Relaxed structures from a DFT study of an adlayer of OH on Al-terminated Al3Ti(110)

They can include metastable forms and reference structures, such as a clean host or a free molecule. Learned potentials proposed many of the starting structures, and made any amorphous part.

A slab (Al66HOTi18), relaxed in rev-vdW-DF2 with the first 48 atoms held:
86
Lattice="10.842 0 0 -2.7105 12.9145 0 0 0 25" pbc="T T F"
Al 1.355 2.152 6
Al 4.066 2.152 6
Al 6.776 2.152 6
Al 9.487 2.152 6
Al -1.355 6.457 6
Al 1.355 6.457 6
Al 4.066 6.457 6
Al 6.776 6.457 6
Al -1.355 10.762 6
Al 1.355 10.762 6
Al 4.066 10.762 6
Al 6.776 10.762 6
Al 0 0 7.355
Ti 2.711 0 7.355
Al 5.421 0 7.355
Ti 8.132 0 7.355
Ti 0 4.305 7.355
Al 2.71 4.305 7.355
Ti 5.421 4.305 7.355
Al 8.132 4.305 7.355
Al 0 8.61 7.355
Ti 2.711 8.61 7.355
Al 5.421 8.61 7.355
Ti 8.131 8.61 7.355
Al 1.355 2.152 8.71
Al 4.066 2.152 8.71
Al 6.776 2.152 8.71
Al 9.487 2.152 8.71
Al -1.355 6.457 8.71
Al 1.355 6.457 8.71
Al 4.066 6.457 8.71
Al 6.776 6.457 8.71
Al -1.355 10.762 8.71
Al 1.355 10.762 8.71
Al 4.066 10.762 8.71
Al 6.776 10.762 8.71
Ti 0 0 10.066
Al 2.711 0 10.066
Ti 5.421 0 10.066
Al 8.132 0 10.066
Al 0 4.305 10.066
Ti 2.71 4.305 10.066
Al 5.421 4.305 10.066
Ti 8.132 4.305 10.066
Ti 0 8.61 10.066
Al 2.711 8.61 10.066
Ti 5.421 8.61 10.066
Al 8.131 8.61 10.066
Al 1.354 2.151 11.404
Al 4.067 2.153 11.409
Al 6.774 2.154 11.41
Al 9.487 2.152 11.405
Al -1.337 6.457 11.428
Al 1.338 6.457 11.429
Al 4.056 6.46 11.418
Al 6.786 6.46 11.418
Al -1.357 10.766 11.405
Al 1.357 10.767 11.404
Al 4.065 10.768 11.406
Al 6.777 10.767 11.405
Ti 0 4.264 12.724
Ti 8.131 0.009 12.783
Ti 5.421 4.306 12.782
Ti 2.716 8.631 12.774
Ti 8.126 8.63 12.774
Ti 0 12.911 12.79
Al 0.001 8.627 12.882
Al 0 0.009 12.963
Al 5.421 0.012 12.961
Al 2.703 4.322 12.985
Al 8.139 4.321 12.981
Al 5.421 8.631 12.957
Al 1.359 2.159 14.058
Al 4.067 2.161 14.064
Al 6.773 2.161 14.063
Al 9.485 2.159 14.059
Al 1.442 6.542 14.095
Al 4.09 6.473 14.072
Al 6.751 6.473 14.072
Al 9.399 6.542 14.093
Al -1.358 10.766 14.062
Al 1.359 10.767 14.061
Al 4.066 10.773 14.058
Al 6.775 10.773 14.057
O -0.002 6.279 15.313
H -0.002 5.44 15.817

A slab (Al66HOTi18), relaxed in rev-vdW-DF2 with the first 48 atoms held:
86
Lattice="10.842 0 0 -2.7105 12.9145 0 0 0 25" pbc="T T F"
Al 1.355 2.152 6
Al 4.066 2.152 6
Al 6.776 2.152 6
Al 9.487 2.152 6
Al -1.355 6.457 6
Al 1.355 6.457 6
Al 4.066 6.457 6
Al 6.776 6.457 6
Al -1.355 10.762 6
Al 1.355 10.762 6
Al 4.066 10.762 6
Al 6.776 10.762 6
Al 0 0 7.355
Ti 2.711 0 7.355
Al 5.421 0 7.355
Ti 8.132 0 7.355
Ti 0 4.305 7.355
Al 2.71 4.305 7.355
Ti 5.421 4.305 7.355
Al 8.132 4.305 7.355
Al 0 8.61 7.355
Ti 2.711 8.61 7.355
Al 5.421 8.61 7.355
Ti 8.131 8.61 7.355
Al 1.355 2.152 8.71
Al 4.066 2.152 8.71
Al 6.776 2.152 8.71
Al 9.487 2.152 8.71
Al -1.355 6.457 8.71
Al 1.355 6.457 8.71
Al 4.066 6.457 8.71
Al 6.776 6.457 8.71
Al -1.355 10.762 8.71
Al 1.355 10.762 8.71
Al 4.066 10.762 8.71
Al 6.776 10.762 8.71
Ti 0 0 10.066
Al 2.711 0 10.066
Ti 5.421 0 10.066
Al 8.132 0 10.066
Al 0 4.305 10.066
Ti 2.71 4.305 10.066
Al 5.421 4.305 10.066
Ti 8.132 4.305 10.066
Ti 0 8.61 10.066
Al 2.711 8.61 10.066
Ti 5.421 8.61 10.066
Al 8.131 8.61 10.066
Al 4.069 2.15 11.411
Al 1.356 2.151 11.404
Al 6.773 2.15 11.411
Al 9.487 2.151 11.405
Al -1.342 6.467 11.422
Al 1.343 6.468 11.423
Al 4.06 6.458 11.416
Al 6.782 6.459 11.417
Al -1.359 10.765 11.405
Al 1.359 10.766 11.405
Al 4.066 10.762 11.407
Al 6.777 10.762 11.406
Ti 0.001 4.271 12.728
Ti 8.13 -0.001 12.784
Ti 5.422 4.304 12.784
Ti 2.718 8.619 12.771
Ti 8.125 8.618 12.771
Ti 0.001 12.899 12.792
Al 0.001 8.64 12.852
Al 5.422 0.003 12.965
Al 2.702 4.299 12.991
Al 8.141 4.298 12.99
Al 5.421 8.617 12.961
Al 8.13 12.912 12.963
Al 1.354 2.148 14.059
Al 9.49 2.149 14.06
Al 4.068 2.15 14.067
Al 6.773 2.151 14.065
Al 1.402 6.487 14.106
Al 4.08 6.469 14.071
Al 6.764 6.47 14.071
Al 9.442 6.488 14.104
Al -1.36 10.75 14.064
Al 1.361 10.753 14.062
Al 4.066 10.763 14.058
Al 6.774 10.761 14.058
O 0 6.563 15.399
H 0 7.295 16.049

A slab (Al66HOTi18), relaxed in rev-vdW-DF2 with the first 48 atoms held:
86
Lattice="10.842 0 0 -2.7105 12.9145 0 0 0 25" pbc="T T F"
Al 1.355 2.152 6
Al 4.066 2.152 6
Al 6.776 2.152 6
Al 9.487 2.152 6
Al -1.355 6.457 6
Al 1.355 6.457 6
Al 4.066 6.457 6
Al 6.776 6.457 6
Al -1.355 10.762 6
Al 1.355 10.762 6
Al 4.066 10.762 6
Al 6.776 10.762 6
Al 0 0 7.355
Ti 2.711 0 7.355
Al 5.421 0 7.355
Ti 8.132 0 7.355
Ti 0 4.305 7.355
Al 2.71 4.305 7.355
Ti 5.421 4.305 7.355
Al 8.132 4.305 7.355
Al 0 8.61 7.355
Ti 2.711 8.61 7.355
Al 5.421 8.61 7.355
Ti 8.131 8.61 7.355
Al 1.355 2.152 8.71
Al 4.066 2.152 8.71
Al 6.776 2.152 8.71
Al 9.487 2.152 8.71
Al -1.355 6.457 8.71
Al 1.355 6.457 8.71
Al 4.066 6.457 8.71
Al 6.776 6.457 8.71
Al -1.355 10.762 8.71
Al 1.355 10.762 8.71
Al 4.066 10.762 8.71
Al 6.776 10.762 8.71
Ti 0 0 10.066
Al 2.711 0 10.066
Ti 5.421 0 10.066
Al 8.132 0 10.066
Al 0 4.305 10.066
Ti 2.71 4.305 10.066
Al 5.421 4.305 10.066
Ti 8.132 4.305 10.066
Ti 0 8.61 10.066
Al 2.711 8.61 10.066
Ti 5.421 8.61 10.066
Al 8.131 8.61 10.066
Al 1.354 2.148 11.405
Al 4.067 2.147 11.406
Al 6.775 2.148 11.404
Al 9.489 2.148 11.405
Al 1.345 6.455 11.419
Al 4.076 6.455 11.419
Al 6.794 6.458 11.428
Al 9.469 6.458 11.428
Al -1.356 10.764 11.405
Al 1.357 10.76 11.41
Al 4.064 10.76 11.41
Al 6.776 10.765 11.404
Ti 8.131 8.652 12.723
Ti 8.131 0.004 12.79
Ti 0.004 4.284 12.774
Ti 5.416 4.282 12.774
Ti 2.71 8.608 12.783
Ti -0.001 12.906 12.783
Al 8.13 4.289 12.882
Al 2.71 4.283 12.957
Al -0.008 8.593 12.98
Al 5.428 8.593 12.984
Al 2.71 12.903 12.962
Al 8.131 12.905 12.963
Al 1.356 2.142 14.058
Al 4.064 2.141 14.058
Al 6.772 2.147 14.061
Al 9.488 2.148 14.063
Al -1.267 6.37 14.091
Al 1.38 6.441 14.072
Al 4.039 6.442 14.072
Al 6.685 6.37 14.092
Al -1.354 10.756 14.059
Al 1.358 10.753 14.064
Al 4.063 10.753 14.064
Al 6.772 10.756 14.058
O 8.131 6.651 15.304
H 8.131 7.497 15.798

A slab (Al66H3O3Ti18), relaxed in rev-vdW-DF2 with the first 48 atoms held:
90
Lattice="10.842 0 0 -2.7105 12.9145 0 0 0 25" pbc="T T F"
Al 1.355 2.152 6
Al 4.066 2.152 6
Al 6.776 2.152 6
Al 9.487 2.152 6
Al -1.355 6.457 6
Al 1.355 6.457 6
Al 4.066 6.457 6
Al 6.776 6.457 6
Al -1.355 10.762 6
Al 1.355 10.762 6
Al 4.066 10.762 6
Al 6.776 10.762 6
Al 0 0 7.355
Ti 2.711 0 7.355
Al 5.421 0 7.355
Ti 8.132 0 7.355
Ti 0 4.305 7.355
Al 2.71 4.305 7.355
Ti 5.421 4.305 7.355
Al 8.132 4.305 7.355
Al 0 8.61 7.355
Ti 2.711 8.61 7.355
Al 5.421 8.61 7.355
Ti 8.131 8.61 7.355
Al 1.355 2.152 8.71
Al 4.066 2.152 8.71
Al 6.776 2.152 8.71
Al 9.487 2.152 8.71
Al -1.355 6.457 8.71
Al 1.355 6.457 8.71
Al 4.066 6.457 8.71
Al 6.776 6.457 8.71
Al -1.355 10.762 8.71
Al 1.355 10.762 8.71
Al 4.066 10.762 8.71
Al 6.776 10.762 8.71
Ti 0 0 10.066
Al 2.711 0 10.066
Ti 5.421 0 10.066
Al 8.132 0 10.066
Al 0 4.305 10.066
Ti 2.71 4.305 10.066
Al 5.421 4.305 10.066
Ti 8.132 4.305 10.066
Ti 0 8.61 10.066
Al 2.711 8.61 10.066
Ti 5.421 8.61 10.066
Al 8.131 8.61 10.066
Al 1.365 2.151 11.411
Al 4.083 2.161 11.422
Al 6.758 2.16 11.421
Al 9.478 2.151 11.413
Al -1.336 6.453 11.418
Al 1.337 6.457 11.427
Al 4.057 6.466 11.416
Al 6.786 6.462 11.415
Al -1.372 10.759 11.422
Al 1.346 10.765 11.413
Al 4.077 10.765 11.414
Al 6.795 10.763 11.422
Ti 0.001 4.261 12.726
Ti 5.422 4.354 12.726
Ti 8.13 8.578 12.717
Ti 8.133 0.009 12.768
Ti 2.717 8.633 12.784
Ti 0.001 12.912 12.773
Al 0.001 0.005 12.881
Al 5.422 0.015 12.88
Al -0.007 8.631 12.906
Al 2.711 4.315 13
Al 8.134 4.313 12.995
Al 5.43 8.636 12.979
Al 3.976 2.088 14.083
Al 6.867 2.089 14.083
Al 9.512 2.149 14.076
Al 1.336 2.152 14.074
Al 1.444 6.538 14.093
Al 4.087 6.474 14.076
Al 6.755 6.474 14.074
Al 9.407 6.531 14.085
Al -1.272 10.841 14.089
Al 1.38 10.78 14.076
Al 4.045 10.785 14.07
Al 6.691 10.843 14.088
O 5.423 2.395 15.294
O 0.001 6.253 15.317
O 8.129 10.57 15.314
H 5.422 3.259 15.755
H 0.002 5.383 15.769
H 8.125 9.708 15.778

A slab (Al66H3O3Ti18), relaxed in rev-vdW-DF2 with the first 48 atoms held:
90
Lattice="10.842 0 0 -2.7105 12.9145 0 0 0 25" pbc="T T F"
Al 1.355 2.152 6
Al 4.066 2.152 6
Al 6.776 2.152 6
Al 9.487 2.152 6
Al -1.355 6.457 6
Al 1.355 6.457 6
Al 4.066 6.457 6
Al 6.776 6.457 6
Al -1.355 10.762 6
Al 1.355 10.762 6
Al 4.066 10.762 6
Al 6.776 10.762 6
Al 0 0 7.355
Ti 2.711 0 7.355
Al 5.421 0 7.355
Ti 8.132 0 7.355
Ti 0 4.305 7.355
Al 2.71 4.305 7.355
Ti 5.421 4.305 7.355
Al 8.132 4.305 7.355
Al 0 8.61 7.355
Ti 2.711 8.61 7.355
Al 5.421 8.61 7.355
Ti 8.131 8.61 7.355
Al 1.355 2.152 8.71
Al 4.066 2.152 8.71
Al 6.776 2.152 8.71
Al 9.487 2.152 8.71
Al -1.355 6.457 8.71
Al 1.355 6.457 8.71
Al 4.066 6.457 8.71
Al 6.776 6.457 8.71
Al -1.355 10.762 8.71
Al 1.355 10.762 8.71
Al 4.066 10.762 8.71
Al 6.776 10.762 8.71
Ti 0 0 10.066
Al 2.711 0 10.066
Ti 5.421 0 10.066
Al 8.132 0 10.066
Al 0 4.305 10.066
Ti 2.71 4.305 10.066
Al 5.421 4.305 10.066
Ti 8.132 4.305 10.066
Ti 0 8.61 10.066
Al 2.711 8.61 10.066
Ti 5.421 8.61 10.066
Al 8.131 8.61 10.066
Al 6.758 2.148 11.419
Al 1.373 2.17 11.421
Al 9.484 2.157 11.419
Al -1.354 6.462 11.411
Al 1.348 6.464 11.403
Al 4.07 6.463 11.399
Al 6.779 6.458 11.407
Al -1.346 10.764 11.418
Al 1.368 10.754 11.42
Al 4.054 10.751 11.426
Al 6.763 10.762 11.421
Al 4.065 2.159 11.456
Ti 5.424 4.343 12.727
Ti 2.709 8.559 12.735
Ti -0.009 12.903 12.718
Ti 8.144 0.007 12.763
Ti -0.013 4.323 12.765
Ti 8.129 8.613 12.784
Al 2.707 12.885 12.824
Al 2.711 4.358 12.867
Al 0.008 0 12.981
Al 8.119 4.334 12.984
Al 0.004 8.621 12.99
Al 5.413 8.63 12.991
Al 6.846 2.146 14.093
Al 1.277 2.174 14.095
Al 9.482 2.162 14.068
Al 1.338 6.452 14.067
Al 4.074 6.455 14.065
Al 6.772 6.47 14.062
Al 9.481 6.467 14.065
Al -1.371 10.779 14.072
Al 1.272 10.848 14.092
Al 4.148 10.849 14.101
Al 6.797 10.776 14.075
Al 4.055 2.142 14.211
O 5.506 1.999 15.426
O 2.613 2.329 15.433
O 2.706 10.656 15.351
H 2.702 9.822 15.862
H 5.534 1.237 16.039
H 2.594 3.112 16.02

A slab (Al66H3O3Ti18), relaxed in rev-vdW-DF2 with the first 48 atoms held:
90
Lattice="10.842 0 0 -2.7105 12.9145 0 0 0 25" pbc="T T F"
Al 1.355 2.152 6
Al 4.066 2.152 6
Al 6.776 2.152 6
Al 9.487 2.152 6
Al -1.355 6.457 6
Al 1.355 6.457 6
Al 4.066 6.457 6
Al 6.776 6.457 6
Al -1.355 10.762 6
Al 1.355 10.762 6
Al 4.066 10.762 6
Al 6.776 10.762 6
Al 0 0 7.355
Ti 2.711 0 7.355
Al 5.421 0 7.355
Ti 8.132 0 7.355
Ti 0 4.305 7.355
Al 2.71 4.305 7.355
Ti 5.421 4.305 7.355
Al 8.132 4.305 7.355
Al 0 8.61 7.355
Ti 2.711 8.61 7.355
Al 5.421 8.61 7.355
Ti 8.131 8.61 7.355
Al 1.355 2.152 8.71
Al 4.066 2.152 8.71
Al 6.776 2.152 8.71
Al 9.487 2.152 8.71
Al -1.355 6.457 8.71
Al 1.355 6.457 8.71
Al 4.066 6.457 8.71
Al 6.776 6.457 8.71
Al -1.355 10.762 8.71
Al 1.355 10.762 8.71
Al 4.066 10.762 8.71
Al 6.776 10.762 8.71
Ti 0 0 10.066
Al 2.711 0 10.066
Ti 5.421 0 10.066
Al 8.132 0 10.066
Al 0 4.305 10.066
Ti 2.71 4.305 10.066
Al 5.421 4.305 10.066
Ti 8.132 4.305 10.066
Ti 0 8.61 10.066
Al 2.711 8.61 10.066
Ti 5.421 8.61 10.066
Al 8.131 8.61 10.066
Al 1.345 2.155 11.416
Al 4.075 2.154 11.414
Al 6.793 2.151 11.422
Al 9.469 2.156 11.421
Al 1.347 6.457 11.415
Al 4.074 6.455 11.413
Al 6.795 6.463 11.42
Al 9.469 6.465 11.419
Al -1.346 10.769 11.418
Al 1.374 10.76 11.425
Al 4.048 10.759 11.418
Al 6.767 10.767 11.414
Ti 2.71 8.575 12.721
Ti 8.131 8.65 12.725
Ti 5.425 12.89 12.715
Ti 2.707 0.011 12.777
Ti 0.009 4.315 12.769
Ti 5.413 4.301 12.775
Al 8.132 4.316 12.831
Al 5.431 0.018 12.907
Al 10.834 0.024 12.984
Al 2.711 4.315 12.959
Al -0.001 8.621 12.993
Al 5.421 8.618 13.003
Al 1.381 2.167 14.068
Al 4.042 2.165 14.069
Al 6.699 2.234 14.092
Al 9.575 2.239 14.085
Al -1.264 6.388 14.081
Al 6.684 6.385 14.084
Al 1.38 6.461 14.07
Al 4.042 6.462 14.071
Al -1.378 10.778 14.076
Al 1.266 10.84 14.089
Al 4.152 10.834 14.081
Al 6.8 10.778 14.076
O 8.142 2.015 15.328
O 8.133 6.665 15.298
O 2.712 10.538 15.304
H 8.149 1.171 15.823
H 8.132 7.516 15.782
H 2.714 9.67 15.758

A slab (Al66H3O3Ti18), relaxed in rev-vdW-DF2 with the first 48 atoms held:
90
Lattice="10.842 0 0 -2.7105 12.9145 0 0 0 25" pbc="T T F"
Al 1.355 2.152 6
Al 4.066 2.152 6
Al 6.776 2.152 6
Al 9.487 2.152 6
Al -1.355 6.457 6
Al 1.355 6.457 6
Al 4.066 6.457 6
Al 6.776 6.457 6
Al -1.355 10.762 6
Al 1.355 10.762 6
Al 4.066 10.762 6
Al 6.776 10.762 6
Al 0 0 7.355
Ti 2.711 0 7.355
Al 5.421 0 7.355
Ti 8.132 0 7.355
Ti 0 4.305 7.355
Al 2.71 4.305 7.355
Ti 5.421 4.305 7.355
Al 8.132 4.305 7.355
Al 0 8.61 7.355
Ti 2.711 8.61 7.355
Al 5.421 8.61 7.355
Ti 8.131 8.61 7.355
Al 1.355 2.152 8.71
Al 4.066 2.152 8.71
Al 6.776 2.152 8.71
Al 9.487 2.152 8.71
Al -1.355 6.457 8.71
Al 1.355 6.457 8.71
Al 4.066 6.457 8.71
Al 6.776 6.457 8.71
Al -1.355 10.762 8.71
Al 1.355 10.762 8.71
Al 4.066 10.762 8.71
Al 6.776 10.762 8.71
Ti 0 0 10.066
Al 2.711 0 10.066
Ti 5.421 0 10.066
Al 8.132 0 10.066
Al 0 4.305 10.066
Ti 2.71 4.305 10.066
Al 5.421 4.305 10.066
Ti 8.132 4.305 10.066
Ti 0 8.61 10.066
Al 2.711 8.61 10.066
Ti 5.421 8.61 10.066
Al 8.131 8.61 10.066
Al 1.376 2.168 11.42
Al 6.755 2.159 11.417
Al 9.48 2.155 11.423
Al -1.355 6.457 11.41
Al 1.352 6.455 11.402
Al 4.073 6.459 11.399
Al 6.78 6.457 11.407
Al 4.051 10.749 11.426
Al -1.345 10.758 11.418
Al 1.37 10.752 11.423
Al 6.764 10.754 11.419
Al 4.076 2.177 11.47
Ti 5.429 4.348 12.722
Ti 2.713 8.542 12.735
Ti -0.001 12.903 12.729
Ti -0.01 4.314 12.764
Ti 8.131 8.599 12.783
Al 2.718 12.887 12.843
Ti 5.433 12.903 12.762
Al 2.712 4.321 12.861
Al 8.125 4.303 12.978
Al 0.006 8.608 12.986
Al 5.417 8.61 12.989
Al -2.702 12.898 12.976
Al 6.9 2.069 14.06
Al 1.265 2.157 14.105
Al 9.497 2.158 14.074
Al 1.342 6.435 14.065
Al 4.07 6.436 14.065
Al 6.783 6.454 14.061
Al 9.483 6.452 14.064
Al -1.37 10.767 14.073
Al 1.266 10.836 14.093
Al 4.16 10.83 14.098
Al 6.805 10.758 14.074
Al 3.957 2.004 14.229
O 5.483 2.362 15.281
O 2.711 10.598 15.32
O 2.575 2.373 15.471
H 5.511 3.21 15.771
H 2.706 9.757 15.82
H 2.553 3.218 15.967

A slab (Al66H6O6Ti18), relaxed in rev-vdW-DF2 with the first 48 atoms held:
96
Lattice="10.842 0 0 -2.7105 12.9145 0 0 0 25" pbc="T T F"
Al 1.355 2.152 6
Al 4.066 2.152 6
Al 6.776 2.152 6
Al 9.487 2.152 6
Al -1.355 6.457 6
Al 1.355 6.457 6
Al 4.066 6.457 6
Al 6.776 6.457 6
Al -1.355 10.762 6
Al 1.355 10.762 6
Al 4.066 10.762 6
Al 6.776 10.762 6
Al 0 0 7.355
Ti 2.711 0 7.355
Al 5.421 0 7.355
Ti 8.132 0 7.355
Ti 0 4.305 7.355
Al 2.71 4.305 7.355
Ti 5.421 4.305 7.355
Al 8.132 4.305 7.355
Al 0 8.61 7.355
Ti 2.711 8.61 7.355
Al 5.421 8.61 7.355
Ti 8.131 8.61 7.355
Al 1.355 2.152 8.71
Al 4.066 2.152 8.71
Al 6.776 2.152 8.71
Al 9.487 2.152 8.71
Al -1.355 6.457 8.71
Al 1.355 6.457 8.71
Al 4.066 6.457 8.71
Al 6.776 6.457 8.71
Al -1.355 10.762 8.71
Al 1.355 10.762 8.71
Al 4.066 10.762 8.71
Al 6.776 10.762 8.71
Ti 0 0 10.066
Al 2.711 0 10.066
Ti 5.421 0 10.066
Al 8.132 0 10.066
Al 0 4.305 10.066
Ti 2.71 4.305 10.066
Al 5.421 4.305 10.066
Ti 8.132 4.305 10.066
Ti 0 8.61 10.066
Al 2.711 8.61 10.066
Ti 5.421 8.61 10.066
Al 8.131 8.61 10.066
Al 1.371 2.155 11.411
Al 4.079 2.166 11.416
Al 6.762 2.167 11.416
Al 9.471 2.155 11.412
Al -1.342 6.443 11.416
Al 1.341 6.444 11.417
Al 4.049 6.455 11.411
Al 6.791 6.455 11.412
Al -1.354 10.76 11.441
Al 1.355 10.762 11.437
Al 4.064 10.764 11.44
Al 6.776 10.762 11.442
Ti 2.707 0.033 12.712
Ti 8.133 0.039 12.712
Ti 0 4.253 12.733
Ti 5.419 4.358 12.733
Ti 2.711 8.577 12.712
Ti 8.128 8.572 12.712
Al 5.421 0.039 12.848
Al -0.002 8.572 12.849
Al 0 0.025 12.898
Al 5.419 8.586 12.898
Al 2.709 4.306 13.006
Al 8.13 4.305 13.002
Al 1.341 2.134 14.081
Al 3.978 2.078 14.086
Al 6.859 2.081 14.087
Al 9.499 2.134 14.081
Al 1.439 6.532 14.087
Al 4.077 6.477 14.08
Al 6.762 6.477 14.081
Al 9.4 6.53 14.085
Al -1.359 10.753 14.157
Al 1.354 10.763 14.152
Al 4.069 10.777 14.156
Al 6.775 10.763 14.16
O 5.418 2.347 15.321
O -0.002 6.263 15.321
O 0.001 10.613 15.454
O 5.419 10.665 15.465
O 2.708 10.909 15.453
O 8.132 10.861 15.464
H 5.416 3.224 15.758
H -0.002 5.386 15.757
H 8.128 10.121 16.104
H 2.714 10.181 16.106
H -0.003 11.339 16.109
H 5.425 11.405 16.104

A slab (Al66H6O6Ti18), relaxed in rev-vdW-DF2 with the first 48 atoms held:
96
Lattice="10.842 0 0 -2.7105 12.9145 0 0 0 25" pbc="T T F"
Al 1.355 2.152 6
Al 4.066 2.152 6
Al 6.776 2.152 6
Al 9.487 2.152 6
Al -1.355 6.457 6
Al 1.355 6.457 6
Al 4.066 6.457 6
Al 6.776 6.457 6
Al -1.355 10.762 6
Al 1.355 10.762 6
Al 4.066 10.762 6
Al 6.776 10.762 6
Al 0 0 7.355
Ti 2.711 0 7.355
Al 5.421 0 7.355
Ti 8.132 0 7.355
Ti 0 4.305 7.355
Al 2.71 4.305 7.355
Ti 5.421 4.305 7.355
Al 8.132 4.305 7.355
Al 0 8.61 7.355
Ti 2.711 8.61 7.355
Al 5.421 8.61 7.355
Ti 8.131 8.61 7.355
Al 1.355 2.152 8.71
Al 4.066 2.152 8.71
Al 6.776 2.152 8.71
Al 9.487 2.152 8.71
Al -1.355 6.457 8.71
Al 1.355 6.457 8.71
Al 4.066 6.457 8.71
Al 6.776 6.457 8.71
Al -1.355 10.762 8.71
Al 1.355 10.762 8.71
Al 4.066 10.762 8.71
Al 6.776 10.762 8.71
Ti 0 0 10.066
Al 2.711 0 10.066
Ti 5.421 0 10.066
Al 8.132 0 10.066
Al 0 4.305 10.066
Ti 2.71 4.305 10.066
Al 5.421 4.305 10.066
Ti 8.132 4.305 10.066
Ti 0 8.61 10.066
Al 2.711 8.61 10.066
Ti 5.421 8.61 10.066
Al 8.131 8.61 10.066
Al 1.376 2.164 11.41
Al 4.077 2.175 11.414
Al 6.767 2.175 11.414
Al 9.468 2.164 11.41
Al -1.345 6.435 11.414
Al 1.345 6.435 11.414
Al 4.046 6.446 11.409
Al 6.795 6.446 11.41
Al 1.356 10.762 11.45
Al -1.353 10.764 11.453
Al 4.065 10.761 11.453
Al 6.777 10.762 11.454
Ti 2.709 0.012 12.717
Ti 8.135 0.017 12.718
Ti 0.002 4.25 12.745
Ti 5.421 4.359 12.745
Ti 2.713 8.598 12.717
Ti 8.13 8.593 12.717
Al 0.002 0.087 12.844
Al 5.42 0.088 12.807
Al 0.002 8.521 12.806
Al 5.421 8.522 12.844
Al 2.711 4.305 13.022
Al 8.132 4.305 13.017
Al 1.35 2.123 14.088
Al 3.989 2.072 14.091
Al 6.854 2.074 14.092
Al 9.494 2.123 14.087
Al 1.434 6.537 14.092
Al 4.073 6.486 14.088
Al 6.771 6.487 14.087
Al 9.41 6.535 14.092
Al -1.361 10.735 14.193
Al 1.356 10.76 14.195
Al 4.072 10.789 14.193
Al 6.776 10.761 14.189
O 5.421 2.251 15.363
O 0.001 6.36 15.363
O -0.001 10.394 15.434
O 5.422 10.374 15.423
O 2.711 11.13 15.434
O 8.131 11.149 15.423
H 5.421 3.092 15.863
H 0.002 5.518 15.863
H 0.006 9.549 15.924
H 5.414 9.498 15.858
H 2.702 11.975 15.923
H 8.138 12.025 15.858

A slab (Al66H6O6Ti18), relaxed in rev-vdW-DF2 with the first 48 atoms held:
96
Lattice="10.842 0 0 -2.7105 12.9145 0 0 0 25" pbc="T T F"
Al 1.355 2.152 6
Al 4.066 2.152 6
Al 6.776 2.152 6
Al 9.487 2.152 6
Al -1.355 6.457 6
Al 1.355 6.457 6
Al 4.066 6.457 6
Al 6.776 6.457 6
Al -1.355 10.762 6
Al 1.355 10.762 6
Al 4.066 10.762 6
Al 6.776 10.762 6
Al 0 0 7.355
Ti 2.711 0 7.355
Al 5.421 0 7.355
Ti 8.132 0 7.355
Ti 0 4.305 7.355
Al 2.71 4.305 7.355
Ti 5.421 4.305 7.355
Al 8.132 4.305 7.355
Al 0 8.61 7.355
Ti 2.711 8.61 7.355
Al 5.421 8.61 7.355
Ti 8.131 8.61 7.355
Al 1.355 2.152 8.71
Al 4.066 2.152 8.71
Al 6.776 2.152 8.71
Al 9.487 2.152 8.71
Al -1.355 6.457 8.71
Al 1.355 6.457 8.71
Al 4.066 6.457 8.71
Al 6.776 6.457 8.71
Al -1.355 10.762 8.71
Al 1.355 10.762 8.71
Al 4.066 10.762 8.71
Al 6.776 10.762 8.71
Ti 0 0 10.066
Al 2.711 0 10.066
Ti 5.421 0 10.066
Al 8.132 0 10.066
Al 0 4.305 10.066
Ti 2.71 4.305 10.066
Al 5.421 4.305 10.066
Ti 8.132 4.305 10.066
Ti 0 8.61 10.066
Al 2.711 8.61 10.066
Ti 5.421 8.61 10.066
Al 8.131 8.61 10.066
Al 6.792 2.145 11.434
Al 9.477 2.143 11.441
Al 1.346 2.162 11.424
Al 4.077 2.163 11.423
Al -1.354 6.462 11.402
Al 1.353 6.463 11.4
Al 4.06 6.46 11.397
Al 6.781 6.458 11.4
Al 6.758 10.741 11.418
Al -1.333 10.763 11.42
Al 1.359 10.762 11.43
Al 4.051 10.735 11.464
Ti 2.71 0.027 12.697
Ti 0.001 4.37 12.727
Ti 5.42 4.375 12.738
Ti 2.702 8.566 12.717
Ti 5.42 12.88 12.712
Al 5.408 8.578 12.844
Ti 8.134 8.602 12.761
Al 0.009 0.038 12.927
Al 5.412 0.039 12.866
Al 8.133 4.324 12.948
Al 0.006 8.603 12.907
Al 2.709 4.303 13.02
Al 1.436 2.095 14.108
Al 3.98 2.094 14.104
Al 6.672 2.208 14.135
Al 9.604 2.227 14.144
Al -1.358 6.475 14.062
Al 1.35 6.459 14.061
Al 4.059 6.477 14.065
Al 6.782 6.485 14.068
Al -1.455 10.683 14.074
Al 1.315 10.772 14.128
Al 6.824 10.799 14.11
Al 4.193 10.88 14.23
O 8.139 1.719 15.188
O 2.717 10.703 15.379
O -0.111 10.948 15.377
O 0.119 2.241 15.486
O 5.31 2.187 15.47
O 5.563 10.432 15.49
H 8.142 0.841 15.629
H -0.137 11.809 15.844
H 5.608 9.525 15.858
H 5.277 3 16.013
H 0.16 3.074 15.998
H 2.704 9.954 16.007
